Relaxed surfaces of La3B2Si2Co4I (I-4m2)

Miller indices refer to the conventional cell with roughly a = 3.8 Å, c = 31.4 Å. A slab's termination, or an adsorbate's site, needn't be the most stable one. Unless it was free, the lattice is the bulk crystal's, which may come from another functional.

A (001) slab (4 B, 8 Co, 2 I, 6 La and 4 Si atoms), relaxed in r2SCAN:
24
Lattice="5.3193 0 0 0 5.3193 0 0 0 31.4875" pbc="T T F"
I 1.33 1.33 7.917
La 0.027 0.027 10.616
La 2.632 2.633 10.616
Si 5.307 2.672 12.052
Si 2.672 5.307 12.052
Co 1.33 1.33 13.263
Co 3.989 1.33 13.277
Co 1.33 3.989 13.278
Co 3.989 3.989 13.298
B 0.004 0.005 13.988
B 2.656 2.654 13.988
La 2.652 0 15.744
La 0.007 2.66 15.744
B 2.656 2.665 17.499
B 0.004 5.314 17.499
Co 1.33 1.33 18.209
Co 3.989 1.33 18.189
Co 1.33 3.989 18.225
Co 3.989 3.989 18.211
Si 2.672 0.012 19.436
Si 5.307 2.647 19.436
La 2.632 2.686 20.872
La 0.027 5.293 20.872
I 1.33 3.989 23.571

A (116) slab (10 B, 20 Co, 5 I, 15 La and 10 Si atoms), relaxed in r2SCAN with the first 16 atoms held:
60
Lattice="5.3193 0 0 0 17.7428 0 0 0 26.7178" pbc="T T F"
Si 2.66 8.465 11.699
B 2.66 14.523 11.771
B 0 10.198 12.571
Si 0 16.256 12.644
Co 1.33 14.557 13.277
Co 3.989 14.566 13.281
La 2.66 17.537 13.289
I 3.989 2.891 13.359
La 2.66 5.988 13.429
Co 1.33 8.968 13.441
Co 3.989 8.959 13.436
La 2.66 11.763 13.359
Si 0 7.269 14.074
B 0 13.327 14.147
B 2.66 9.002 14.947
Si 2.66 15.06 15.019
Si 5.265 0.352 7.406
La 2.583 1.527 7.845
I 3.616 6.474 7.872
La 2.698 9.593 8.139
La 2.662 14.4 8.345
Co 1.177 16.716 8.635
Co 4.099 16.683 8.634
B 0.006 13.398 8.685
Co 1.272 11.909 8.99
Co 4.076 11.899 8.986
Si 0.027 10.068 9.278
B 5.314 15.152 9.382
I 1.292 3.997 10.206
Si 2.651 17.315 10.176
B 2.673 11.529 10.337
La 5.311 0.861 10.621
La 5.304 7.369 10.688
Co 1.316 15.674 10.932
Co 3.992 15.672 10.935
Co 1.363 10.182 11.07
Co 3.977 10.173 11.06
La 0.002 12.945 11.271
La 0.002 10.581 15.447
Co 1.363 13.343 15.648
Co 3.977 13.352 15.658
Co 1.316 7.851 15.786
Co 3.992 7.853 15.782
La 5.304 16.156 16.03
La 5.311 4.921 16.097
B 2.673 11.996 16.381
I 1.292 1.785 16.512
Si 2.651 6.21 16.541
B 5.314 8.373 17.336
Si 0.027 13.457 17.44
Co 1.272 11.616 17.728
Co 4.076 11.626 17.732
B 0.006 10.127 18.033
Co 1.177 6.809 18.083
Co 4.099 6.842 18.084
La 2.662 9.125 18.372
La 2.698 13.932 18.579
I 3.616 17.051 18.846
La 2.583 4.255 18.873
Si 5.265 5.431 19.311

A (101) slab (6 B, 12 Co, 3 I, 9 La and 6 Si atoms), relaxed in r2SCAN with the first 12 atoms held:
36
Lattice="3.7613 0 0 -1.8807 15.9587 0 0 0 26.3466" pbc="T T F"
I 1.881 7.425 11.555
La 0 10.203 11.885
Co 1.881 12.851 12.199
B 0 13.554 12.282
B 1.881 1.075 12.695
Co 0 1.787 12.78
La 1.881 4.426 13.093
Si 1.881 11.406 13.921
Co 0 12.62 14.065
La 1.881 15.072 14.356
Co 1.881 1.556 14.646
Si 0 2.78 14.792
I 1.881 9.975 5.638
La 0 11.678 7.602
La 1.881 3.941 8.678
Co 1.881 13.478 8.752
B 0 14.087 8.793
B 1.881 1.414 9.147
Co 0 2.126 9.256
Si 1.881 11.785 10.18
Co 0 13.006 10.401
La 1.881 15.538 10.607
Co 1.881 2.082 10.988
Si 0 3.32 11.117
Co 1.881 12.542 15.882
B 0 13.229 15.88
I 1.881 6.998 16.054
La 0 9.968 16.115
B 1.881 0.536 16.27
Co 0 1.217 16.434
La 1.881 3.547 17.172
Co 0 12.528 17.621
Si 1.881 11.487 17.982
Co 1.881 0.805 18.131
La 1.881 14.603 18.32
Si 0 1.741 18.742

A (105) slab (8 B, 16 Co, 4 I, 12 La and 8 Si atoms), relaxed in r2SCAN with the first 18 atoms held:
48
Lattice="3.7613 0 0 -1.8807 18.4273 0 0 0 29.1121" pbc="T T F"
B 0 9.377 12.215
Co 1.881 9.994 12.581
La 1.881 6.911 12.939
Co 1.881 3.836 13.301
B 0 4.445 13.662
I 0 15.645 13.747
La 0 12.279 13.937
Co 0 9.026 14.194
Si 1.881 1.817 14.289
Si 1.881 10.086 14.823
Co 0 2.868 14.913
La 1.881 18.051 15.175
B 0 7.458 15.45
Co 1.881 8.075 15.816
La 1.881 4.992 16.173
Co 1.881 1.917 16.536
B 0 2.525 16.897
I 0 13.726 16.982
Si 1.881 6.445 7.864
La 0 4.218 8.579
Co 0 6.915 8.865
B 0 11.588 9.151
Co 1.881 11.954 9.511
La 1.881 9.031 9.588
I 0 17.646 10.064
Co 1.881 5.81 10.21
La 0 14.052 10.304
B 0 6.35 10.667
Si 1.881 3.696 11.03
Co 0 11.001 11.03
Co 0 4.73 11.711
Si 1.881 12.063 11.691
La 0 1.479 11.803
La 0 10.375 17.345
Co 0 7.139 17.395
Si 0 18.279 17.423
Co 0 0.914 18.08
Si 1.881 8.146 18.068
B 0 5.537 18.475
Co 1.881 6.064 18.91
La 1.881 16.371 18.891
Co 1.881 0.016 19.608
La 1.881 2.934 19.574
B 0 0.406 19.979
Co 0 5.012 20.281
La 0 7.861 20.575
I 0 11.096 20.555
Si 1.881 5.556 21.242

A (301) slab (18 B, 36 Co, 9 I, 27 La and 18 Si atoms), relaxed in r2SCAN with the first 40 atoms held:
108
Lattice="3.7613 0 0 -1.8807 47.5796 0 0 0 26.7766" pbc="T T F"
Co 1.881 13.229 11.412
B 0 13.936 11.44
B 0 17.437 11.578
Co 1.881 18.154 11.607
La 0 20.809 11.712
Si 0 27.832 11.99
Co 1.881 29.054 12.038
La 0 31.522 12.136
Co 1.881 33.979 12.233
Si 0 35.211 12.281
I 1.881 39.439 12.449
La 0 42.235 12.559
Co 1.881 44.899 12.665
B 0 45.606 12.693
B 1.881 1.527 12.831
Co 0 2.244 12.86
La 1.881 4.899 12.965
Si 1.881 11.923 13.242
Co 0 13.145 13.291
La 1.881 15.612 13.388
Co 0 18.07 13.486
Si 1.881 19.301 13.534
I 0 23.53 13.702
La 1.881 26.325 13.812
Co 0 28.99 13.917
B 1.881 29.697 13.945
B 1.881 33.198 14.084
Co 0 33.914 14.112
La 1.881 36.569 14.217
Si 1.881 43.593 14.495
Co 0 44.815 14.544
La 1.881 47.282 14.641
Co 1.881 2.16 14.738
Si 0 3.392 14.787
I 1.881 7.62 14.954
La 0 10.416 15.065
Co 1.881 13.08 15.17
B 0 13.787 15.198
B 0 17.288 15.337
Co 1.881 18.005 15.365
I 1.881 41.485 6.382
La 0 20.087 7.488
B 0 17.519 7.959
Si 0 28.512 8.004
Co 1.881 18.143 8.059
La 0 31.637 8.143
Si 0 34.76 8.193
La 0 43.334 8.192
Co 1.881 29.492 8.509
Co 1.881 33.755 8.672
La 1.881 4.353 8.788
B 1.881 1.766 9.2
Si 1.881 12.417 9.178
Co 1.881 45.265 9.193
B 0 45.833 9.156
Co 0 2.405 9.286
I 0 23.849 9.322
La 1.881 15.608 9.42
La 1.881 26.708 9.626
Co 0 13.356 9.674
Co 0 18.225 9.785
Si 1.881 19.5 9.822
La 1.881 36.279 10.026
Co 0 29.256 10.231
B 1.881 29.931 10.334
Co 0 33.92 10.414
B 1.881 33.218 10.474
I 1.881 7.813 10.561
Si 1.881 43.675 10.741
La 1.881 47.478 10.823
La 0 10.716 10.921
Co 0 44.915 10.864
Co 1.881 2.412 11.038
Si 0 3.643 11.105
Si 0 27.615 15.737
Co 1.881 28.86 15.713
La 0 20.374 15.787
Co 1.881 33.938 15.94
La 0 31.412 15.954
Si 0 35.173 15.975
B 0 45.554 16.311
B 1.881 1.262 16.431
Co 1.881 44.872 16.361
Co 0 1.956 16.547
La 0 42.284 16.767
I 1.881 39.388 16.888
Si 1.881 11.761 17.015
Co 0 13.029 16.967
La 1.881 4.274 17.121
Co 0 17.909 17.099
La 1.881 15.673 17.367
Co 0 29.077 17.407
B 1.881 29.642 17.486
Si 1.881 18.856 17.624
B 1.881 33.135 17.716
Co 0 33.786 17.684
Co 0 44.969 18.096
Co 1.881 1.651 18.27
La 1.881 27.074 18.254
La 1.881 35.67 18.353
Si 1.881 43.951 18.521
Co 1.881 13.335 18.614
La 1.881 47.078 18.631
Si 0 2.615 18.828
B 0 13.825 18.757
La 0 11.267 19.511
I 0 25.065 19.876
I 1.881 9.318 21.194

A (310) slab (18 B, 36 Co, 9 I, 27 La and 18 Si atoms), relaxed in r2SCAN with the first 48 atoms held:
108
Lattice="11.8943 0 0 5.9472 15.8475 0 0 0 25.7502" pbc="T T F"
La 1.189 0 10.794
B 7.137 1.752 10.794
Si 13.084 3.692 10.794
La 7.137 5.126 10.794
La 13.084 10.721 10.794
Si 7.137 12.156 10.794
B 13.084 14.096 10.794
Co 5.352 2.46 11.388
Co 11.3 2.469 11.388
I 5.352 7.924 11.388
Co 5.352 13.388 11.388
Co 11.3 13.378 11.388
La 9.515 0 11.983
B 3.568 1.752 11.983
Si 9.515 3.692 11.983
La 3.568 5.126 11.983
La 9.515 10.721 11.983
Si 15.463 12.156 11.983
B 9.515 14.096 11.983
Co 1.784 2.46 12.578
Co 7.731 2.469 12.578
I 13.678 7.924 12.578
Co 7.731 13.378 12.578
Co 13.678 13.388 12.578
La 5.947 0 13.172
B 11.894 1.752 13.172
Si 5.947 3.692 13.172
La 11.894 5.126 13.172
La 5.947 10.721 13.172
Si 11.894 12.156 13.172
B 5.947 14.096 13.172
Co 4.163 2.469 13.767
Co 10.11 2.46 13.767
I 10.11 7.924 13.767
Co 10.11 13.388 13.767
Co 16.057 13.378 13.767
La 2.379 0 14.362
B 8.326 1.752 14.362
Si 2.379 3.692 14.362
La 8.326 5.126 14.362
La 14.273 10.721 14.362
Si 8.326 12.156 14.362
B 14.273 14.096 14.362
Co 6.542 2.46 14.957
Co 12.489 2.469 14.957
I 6.542 7.924 14.957
Co 6.542 13.388 14.957
Co 12.489 13.378 14.957
I 6.211 9.558 6.668
I 12.811 6.781 7.486
La 2.46 3.888 7.557
La 8.355 11.859 7.651
La 15.613 15.82 7.814
Co 4.13 2.262 8.098
Co 10.458 2.403 8.104
Si 8.338 3.04 8.091
Si 14.284 12.663 8.147
Co 16.385 13.432 8.125
Co 10.074 13.554 8.095
B 8.374 14.312 8.64
B 2.434 1.497 8.668
Co 12.569 2.284 9.094
Co 6.62 13.554 9.097
Co 6.558 2.529 9.159
La 10.765 4.784 9.165
La 4.823 11.064 9.181
Co 12.503 13.314 9.155
La 10.891 15.822 9.47
Si 4.773 3.761 9.611
Si 10.725 12.081 9.624
B 10.75 1.614 9.813
I 9.199 7.698 9.751
B 16.69 14.238 9.82
Co 8.927 2.395 10.194
Co 14.869 13.444 10.204
Co 2.998 2.459 10.272
Co 8.946 13.387 10.271
La 16.73 15.845 15.206
B 4.751 1.74 15.425
B 10.706 14.128 15.422
Si 10.643 3.624 15.644
Si 4.684 12.212 15.63
La 10.729 11.136 15.932
La 4.745 4.807 15.965
Co 8.911 2.217 16.124
Co 2.911 2.285 16.096
Co 8.854 13.561 16.116
Co 14.866 13.627 16.126
B 7.075 14.251 16.548
B 1.133 1.636 16.568
I 14.463 7.306 16.914
Si 7.176 3.33 16.952
Si 13.127 12.51 16.953
La 12.919 15.842 17.014
Co 5.191 2.373 17.128
Co 11.146 13.497 17.13
Co 11.194 2.042 17.164
La 7.127 11.559 17.228
Co 5.268 13.782 17.179
B 9.646 0.836 17.513
La 13.014 4.331 17.466
B 15.609 15.022 17.543
Si 3.366 2.543 18.298
Si 9.345 13.193 18.316
La 7.432 15.831 18.547
La 15.496 12.631 18.674
La 9.531 3.217 18.786
I 11.43 5.451 20.132

A (114) slab (10 B, 20 Co, 5 I, 15 La and 10 Si atoms), relaxed in r2SCAN with the first 24 atoms held:
60
Lattice="5.3193 0 0 2.6597 16.7164 0 0 0 28.3295" pbc="T T F"
La 5.319 8.471 11.789
Si 2.66 0.961 12.074
I 1.33 5.396 12.16
Si 2.66 9.831 12.245
La 5.319 2.321 12.53
B 5.319 11.67 12.863
Co 3.989 16.095 12.945
Co 6.649 16.086 12.942
La 2.66 13.331 13.42
Co 3.989 10.567 13.895
Co 6.649 10.576 13.898
B 5.319 14.992 13.978
La 2.66 7.625 14.31
Si 5.319 0.115 14.595
I 3.989 4.55 14.681
Si 5.319 8.985 14.767
La 2.66 1.474 15.051
B 2.66 10.824 15.384
Co 3.989 15.24 15.464
Co 6.649 15.249 15.467
La 5.319 12.485 15.942
Co 3.989 9.73 16.42
Co 6.649 9.721 16.417
B 2.66 14.146 16.499
La 2.672 15.096 8.394
B 5.332 14.156 8.633
La 2.708 10.034 8.822
I 3.708 6.803 9.062
Co 4.103 12.65 9.107
Co 6.572 12.659 9.11
B 5.329 15.804 9.258
Si 5.32 1.61 9.486
La 2.65 2.862 9.687
Si 5.349 10.855 9.662
Co 1.373 0.103 10.398
Co 3.957 0.104 10.404
B 2.677 12.552 10.414
La 5.324 14.09 11.287
Co 3.999 11.379 11.389
Co 6.66 11.391 11.397
B 2.664 15.842 11.488
La 5.329 6.823 17.013
Si 5.317 16.003 17.142
Si 2.664 8.137 17.324
La 5.297 0.594 17.849
I 1.397 3.794 17.792
B 5.322 9.925 17.848
Co 3.995 14.354 17.918
Co 6.661 14.366 17.927
Co 4.088 8.809 18.842
Co 6.548 8.794 18.846
B 5.334 13.2 18.796
La 2.659 11.392 18.875
Si 2.687 14.901 19.654
La 2.623 6.336 19.894
Si 5.301 7.591 20.216
Co 4.115 13.342 20.257
Co 6.551 13.359 20.262
La 5.359 15.725 20.542
I 3.915 2.105 20.601

A (103) slab (6 B, 12 Co, 3 I, 9 La and 6 Si atoms), relaxed in r2SCAN with the first 12 atoms held:
36
Lattice="3.7613 0 0 -1.8807 16.8218 0 0 0 25.2034" pbc="T T F"
Si 1.881 8.298 11.363
B 0 14.057 11.418
I 1.881 3.68 11.716
Co 1.881 14.733 11.658
Co 0 9.45 11.774
La 1.881 0.414 12.549
La 1.881 11.776 12.602
La 0 6.316 12.654
Co 0 14.093 13.427
Co 1.881 8.828 13.549
B 0 9.495 13.786
Si 1.881 15.254 13.84
I 1.881 5.339 7.812
Si 1.881 10.155 7.755
B 0 15.5 7.993
Co 1.881 15.989 8.282
La 1.881 1.294 8.496
Co 0 10.901 8.534
La 0 7.919 8.776
La 1.881 13.107 8.849
Co 0 15.415 9.951
Co 1.881 10.179 10.108
B 0 10.781 10.4
Si 1.881 16.588 10.393
B 0 12.763 14.814
Si 1.881 6.988 14.85
Co 1.881 13.391 15.11
Co 0 8.172 15.257
La 0 15.51 16.331
La 1.881 10.486 16.362
I 1.881 2.569 16.516
La 0 5.457 16.74
Co 0 12.69 16.692
Co 1.881 7.708 16.937
B 0 8.136 17.218
Si 1.881 13.433 17.498

A (102) slab (12 B, 24 Co, 6 I, 18 La and 12 Si atoms), relaxed in r2SCAN with the first 28 atoms held:
72
Lattice="3.7613 0 0 0 32.5755 0 0 0 27.4715" pbc="T T F"
B 1.881 0.402 11.884
Co 0 1.1 12.05
Co 0 17.378 12.048
La 0 9.563 12.126
Si 1.881 18.577 12.332
Si 0 27.246 12.457
La 1.881 3.685 12.663
Co 1.881 12.157 12.741
Co 1.881 28.436 12.739
B 0 12.846 12.905
I 0 22.694 13.309
La 0 30.838 13.309
B 0 16.255 13.714
Co 1.881 0.656 13.877
Co 1.881 16.953 13.88
La 1.881 25.416 13.956
Si 0 1.855 14.162
Si 1.881 10.524 14.287
La 0 19.538 14.493
Co 0 11.714 14.569
Co 0 28.011 14.571
B 1.881 28.7 14.735
I 1.881 5.972 15.139
La 1.881 14.116 15.139
B 1.881 32.108 15.544
Co 0 0.231 15.709
Co 0 16.509 15.707
La 0 8.694 15.785
I 1.881 9.754 6.062
La 0 11.353 8.102
B 1.881 1.293 8.331
La 1.881 3.922 8.476
Co 0 1.849 8.562
Si 0 28.613 8.669
I 0 23.844 9.265
Co 1.881 13.171 9.409
B 0 13.685 9.416
Co 1.881 29.449 9.35
La 0 31.668 9.427
La 1.881 26.531 9.943
B 0 17.32 10.088
Co 1.881 1.542 10.275
Co 1.881 17.83 10.301
La 0 19.969 10.319
Si 0 2.767 10.572
Si 1.881 11.321 10.636
I 1.881 6.806 10.99
Co 0 12.518 10.98
Co 0 28.962 11
B 1.881 29.605 11.22
La 1.881 15.048 11.375
Si 1.881 17.717 16.039
Si 0 26.346 16.087
Co 1.881 11.382 16.338
Co 1.881 27.58 16.335
B 0 12.048 16.472
La 1.881 2.408 16.586
B 0 15.274 17.16
La 0 30.052 17.222
Co 1.881 15.918 17.443
Co 1.881 32.307 17.395
Co 0 10.933 17.995
Co 0 27.412 18.037
Si 0 0.547 18.107
Si 1.881 9.832 18.065
La 1.881 25.15 18.224
B 1.881 27.868 18.273
La 0 17.932 18.556
I 0 22.429 18.597
La 1.881 12.881 18.956
Co 0 15.136 19.023
Si 1.881 15.91 19.818

A (102) slab (18 B, 36 Co, 9 I, 27 La and 18 Si atoms), relaxed in r2SCAN with the first 28 atoms held:
108
Lattice="3.7613 0 0 0 32.5755 0 0 0 32.961" pbc="T T F"
La 0 19.538 14.493
Co 0 11.714 14.569
Co 0 28.011 14.571
B 1.881 28.7 14.735
I 1.881 5.972 15.139
La 1.881 14.116 15.139
B 1.881 32.108 15.544
Co 0 0.231 15.709
Co 0 16.509 15.707
La 0 8.694 15.785
Si 1.881 17.708 15.992
Si 0 26.378 16.117
La 1.881 2.816 16.323
Co 1.881 11.289 16.401
Co 1.881 27.567 16.399
B 0 11.977 16.565
I 0 21.826 16.969
La 0 29.97 16.969
B 0 15.386 17.374
Co 1.881 16.084 17.539
Co 1.881 32.363 17.537
La 1.881 24.548 17.615
Si 0 0.986 17.822
Si 1.881 9.655 17.946
Co 0 10.845 18.229
La 0 18.67 18.153
Co 0 27.142 18.231
B 1.881 27.831 18.394
I 1.881 9.959 5.985
La 0 11.431 8.116
B 1.881 1.153 8.392
La 1.881 3.756 8.409
Co 0 1.743 8.608
Si 0 28.55 8.728
I 0 23.828 9.076
Co 1.881 29.392 9.417
Co 1.881 13.172 9.5
B 0 13.697 9.524
La 0 31.582 9.473
La 1.881 26.457 9.938
B 0 17.444 10.176
Co 1.881 1.478 10.321
Co 1.881 17.954 10.386
La 0 20.121 10.413
Si 0 2.705 10.603
Si 1.881 11.277 10.671
I 1.881 6.774 10.873
Co 0 12.488 11.037
Co 0 28.909 11.058
B 1.881 29.539 11.294
La 1.881 15.104 11.396
B 1.881 0.354 11.957
La 0 9.413 12.035
Co 0 1.036 12.089
Co 0 17.504 12.118
Si 1.881 18.697 12.43
Si 0 27.162 12.449
La 1.881 3.784 12.603
Co 1.881 12.141 12.762
Co 1.881 28.343 12.8
B 0 12.86 12.954
I 0 22.625 12.994
La 0 30.832 13.354
B 0 16.287 13.719
Co 1.881 0.675 13.907
Co 1.881 16.971 13.889
La 1.881 25.33 13.903
Si 0 1.881 14.155
Si 1.881 10.513 14.268
La 1.881 13.207 18.768
I 1.881 5.021 19.028
B 1.881 31.267 19.193
Co 0 15.689 19.313
La 0 7.753 19.401
Co 0 31.976 19.38
Si 1.881 16.878 19.658
Si 0 25.446 19.786
Co 1.881 10.424 20.042
Co 1.881 26.661 19.979
La 1.881 1.907 20.053
B 0 11.103 20.196
La 0 29.119 20.535
B 0 14.483 20.816
Co 1.881 15.122 21.063
Co 1.881 31.547 21.148
I 0 20.876 21.333
Si 0 0.145 21.538
Si 1.881 8.696 21.486
Co 0 9.918 21.783
La 1.881 23.806 21.771
Co 0 26.428 21.803
B 1.881 27.095 21.853
La 0 17.351 22.075
La 1.881 12.35 22.649
B 1.881 30.306 22.631
Co 0 14.561 22.697
Co 0 30.938 22.891
Si 1.881 15.383 23.434
La 0 7.383 23.535
Co 1.881 9.63 23.49
Co 1.881 26.224 23.519
I 1.881 4.474 23.655
B 0 10.093 23.729
Si 0 25.139 23.762
La 1.881 0.61 23.972
La 0 28.184 24.448
Co 1.881 30.342 24.517
Si 0 31.2 25.247

A (114) slab (10 B, 20 Co, 5 I, 15 La and 10 Si atoms), relaxed in r2SCAN with the first 21 atoms held:
60
Lattice="5.3193 0 0 2.6597 16.7164 0 0 0 27.9142" pbc="T T F"
La 5.319 14.177 11.973
Co 6.649 11.413 12.448
Co 3.989 11.423 12.451
B 2.66 15.838 12.53
La 5.319 8.471 12.863
Si 2.66 0.961 13.147
I 1.33 5.396 13.233
Si 2.66 9.831 13.319
La 5.319 2.321 13.604
B 5.319 11.67 13.937
Co 3.989 16.095 14.019
Co 6.649 16.086 14.016
La 2.66 13.331 14.494
Co 3.989 10.567 14.969
Co 6.649 10.576 14.972
B 5.319 14.992 15.051
La 2.66 7.625 15.384
Si 5.319 0.115 15.669
I 3.989 4.55 15.755
Si 5.319 8.985 15.841
La 2.66 1.474 16.125
I 1.337 8.08 7.206
La 5.382 11.011 7.542
Si 2.628 2.156 7.659
La 5.267 3.405 7.968
Si 2.7 11.916 8.224
Co 1.421 0.988 9.083
Co 3.886 1.01 9.076
La 2.657 15.155 9.255
B 5.327 13.479 9.385
I 4.056 6.096 9.961
Co 3.991 12.34 9.996
Co 6.661 12.328 9.976
La 2.647 9.357 10.084
B 5.32 16.62 10.115
Si 5.322 1.746 10.576
Si 5.318 10.661 10.764
La 2.669 3.069 10.861
Co 1.317 0.19 11.545
Co 4.002 0.199 11.546
B 2.66 12.542 11.507
B 2.663 10.857 16.394
Co 3.992 15.267 16.525
Co 6.664 15.257 16.516
La 5.321 12.523 16.718
Co 4.009 9.893 17.437
Co 6.638 9.89 17.434
B 2.675 14.108 17.494
Si 5.347 15.734 18.256
Si 2.662 8.425 18.485
La 5.32 7.208 18.606
Co 4.083 13.972 18.837
Co 6.586 13.962 18.833
I 1.107 3.045 18.88
B 5.327 10.722 18.884
La 2.706 16.6 19.088
B 5.33 12.516 19.331
Co 4.179 9.354 19.83
Co 6.472 9.358 19.831
La 2.67 11.604 19.8
